Relaxed structures: Ge/Al0.25Ga0.75As on GaAs(110)

Each layer is strained to the substrate's lattice, and an alloy is one quasirandom cell.

A superlattice of the two layers (Al8As32Ga24Ge64), relaxed in r2SCAN:
128
Lattice="7.9917 0 0 0 11.302 0 0 0 31.9871" pbc="T T T"
Ge 0 0.025 1.028
Ge 3.996 0.026 1.027
Ge 1.998 4.265 0.969
Ge 5.994 4.266 0.969
Ge 0 5.676 1.027
Ge 3.996 5.676 1.028
Ge 1.998 9.917 0.969
Ge 5.994 9.918 0.968
Ge 0 1.5 2.987
Ge 3.996 1.5 2.987
Ge 1.998 2.914 3.002
Ge 5.994 2.914 3.002
Ge 0 7.151 2.987
Ge 3.996 7.151 2.987
Ge 1.998 8.565 3.002
Ge 5.994 8.565 3.001
Ge 0 0.077 4.985
Ge 3.996 0.077 4.985
Ge 1.998 4.314 5.003
Ge 5.994 4.314 5.003
Ge 0 5.728 4.985
Ge 3.996 5.728 4.985
Ge 1.998 9.965 5.003
Ge 5.994 9.965 5.003
Ge 0 1.488 6.986
Ge 3.996 1.488 6.987
Ge 1.998 2.901 7
Ge 5.993 2.902 7
Ge 0 7.139 6.987
Ge 3.996 7.139 6.987
Ge 1.998 8.552 7
Ge 5.994 8.552 7
Ge 0 0.077 8.986
Ge 3.996 0.076 8.987
Ge 1.998 4.313 9
Ge 5.993 4.313 9
Ge 0 5.727 8.987
Ge 3.996 5.727 8.986
Ge 1.997 9.965 8.999
Ge 5.994 9.965 9
Ge 0 1.489 10.983
Ge 3.995 1.488 10.984
Ge 1.998 2.902 11.001
Ge 5.993 2.902 11
Ge 0 7.14 10.984
Ge 3.995 7.142 10.983
Ge 1.997 8.554 11.001
Ge 5.994 8.554 11.001
Ge -0.001 0.095 12.988
Ge 3.996 0.088 12.986
Ge 1.999 4.326 12.997
Ge 5.992 4.327 12.996
Ge 0 5.738 12.985
Ge 3.995 5.74 12.983
Ge 1.995 9.979 12.997
Ge 5.996 9.979 12.998
Ge 3.996 1.444 15.016
Ge 7.99 1.436 15.028
Ge 1.993 2.85 14.952
Ge 5.997 2.85 14.95
Ge 3.996 7.09 15.017
Ge 7.991 7.091 15.018
Ge 1.998 8.499 14.951
Ge 5.993 8.5 14.955
As 1.998 4.193 17.009
As 5.994 4.192 17.008
Ga 3.997 5.628 16.961
Ga 7.99 5.628 16.962
As 2.003 9.839 17.011
As 5.989 9.841 17.013
Al 0.001 11.26 16.993
Ga 3.996 11.28 16.962
As 0 1.335 19.012
As 3.996 1.333 19.006
Al 1.999 2.739 18.992
Al 5.993 2.738 18.992
As 0.003 6.982 19.006
As 3.994 6.978 19.008
Al 2.001 8.388 18.994
Ga 5.992 8.384 18.994
As 1.999 4.167 20.98
As 5.993 4.165 20.981
Ga 3.998 5.578 21.007
Ga 7.991 5.579 21.005
As 1.998 9.816 20.983
As 5.994 9.815 20.985
Ga 0 11.229 21.011
Ga 3.996 11.229 21.004
As 3.997 1.344 22.996
As 7.991 1.344 23.002
Ga 1.998 2.758 22.979
Ga 5.994 2.759 22.979
As 0 6.995 22.996
As 3.996 6.993 22.996
Ga 1.999 8.406 22.982
Ga 5.992 8.404 22.983
As 1.998 4.163 24.981
As 5.994 4.162 24.981
Ga 3.997 5.578 24.988
Ga 7.991 5.578 24.987
As 1.996 9.816 24.98
As 5.997 9.817 24.978
Al 0.001 11.229 24.993
Ga 3.997 11.226 24.988
As 0 1.338 26.992
As 3.996 1.339 26.99
Al 1.998 2.746 26.976
Al 5.995 2.745 26.976
As 0.002 6.989 26.989
As 3.994 6.988 26.991
Al 2 8.4 26.972
Ga 5.993 8.396 26.971
As 1.999 4.155 28.967
As 5.993 4.153 28.968
Ga 3.998 5.565 28.987
Ga 7.99 5.565 28.985
As 1.998 9.803 28.968
As 5.993 9.802 28.969
Ga 0 11.213 28.988
Ga 3.996 11.213 28.984
As -0.001 1.371 30.963
As 3.997 1.371 30.961
Ga 1.998 2.804 31.011
Ga 5.994 2.804 31.013
As 0 7.023 30.962
As 3.996 7.023 30.963
Ga 1.998 8.455 31.013
Ga 5.994 8.453 31.011
